Trigonal NaBe4P3 from first principles

NaBe4P3 was modelled from NaBe4As3 (R-3m; itself a constructed crystal) by replacing As by P.

VASP relaxed the cell in r2SCAN, with PBE PAW potentials (Be, Na_pv, P), a 450 eV cutoff, Gaussian smearing of 0.1 eV. That geometry also served for the hybrid HSE06 (VASP).

Computing times, on virtual CPUs of a shared Intel Xeon server
Method | k-points | One run
r2SCAN (VASP) | 8×8×8 | 2.4 min on 1 CPU
r2SCAN+rVV10 (VASP) | 8×8×8 | 2.7 min on 1 CPU
MS1 (VASP) | 8×8×8 | 2.2 min on 1 CPU
r2SCANh (VASP) | 4×4×4 | 2.6 min on 6 CPUs
HSE06 (VASP) | 8×8×8 | 8.8 min on 6 CPUs
One run is the wall time to compute the 8-atom cell from scratch, at fixed geometry with those k-points, plus any analysis of its bands, orbitals and charges, which differs between methods. HSE06 (VASP) takes its exact exchange from every second k-point along each axis. Semilocal runs correct the energies, forces and stresses of r2SCANh (VASP) for a coarse k-mesh, and a single run's time leaves them out.

The formation energy's elemental references include orthorhombic P. For the thermal conductivity, force constants were fitted to randomly displaced supercells, with k-meshes of their own, for the phonons' Boltzmann equation with three-phonon, four-phonon and isotope scattering. The crystal is perfect, ordered and at its 0 K volume, and conduction and scattering by electrons are left out. With r2SCAN or PBEsol, half of about 90 measured crystals came within a fifth and nine in ten within a factor of 2, not counting the softest and most anharmonic, for which no value is given. Heat that tunnels between modes is added, by Wigner's formula. Where no program gave Born charges under r2SCAN, PBEsol's were used, which in eleven tests changed a value by up to 4%. Where vibrations are sensitive to thermal motion, as here, PBEsol has typically come out a sixth too low. A learned potential lacks long-range dipole forces, and is typically 10 to 25% from DFT.

data_NaBe4P3
_symmetry_space_group_name_H-M 'R-3m'
_symmetry_Int_Tables_number 166
_cell_length_a 3.637
_cell_length_b 3.637
_cell_length_c 30.099
_cell_angle_alpha 90
_cell_angle_beta 90
_cell_angle_gamma 120
loop_
_atom_site_label
_atom_site_fract_x
_atom_site_fract_y
_atom_site_fract_z
Be1 0 0 0.1969
Be2 0 0 0.416
Na1 0 0 0
P1 0 0 0.5
P2 0 0 0.2661

At 0 K, PBEsol in the program VASP finds no imaginary vibration at the zone centre.

Band gap (eV): r2SCAN gives 1.06, HSE06 gives 1.47
Formation energy (eV/atom): r2SCAN gives −0.427
Volume per atom (Å³): r2SCAN gives 14.37
Mean lattice thermal conductivity at 300 K (W/(m K)): r2SCAN gives 7.05

In r2SCAN the gap is indirect; the valence edge is mainly P p; the conduction edge is mainly Be s and Be p. PBEsol in the program VASP disagrees on the band gap, giving 0.53 eV.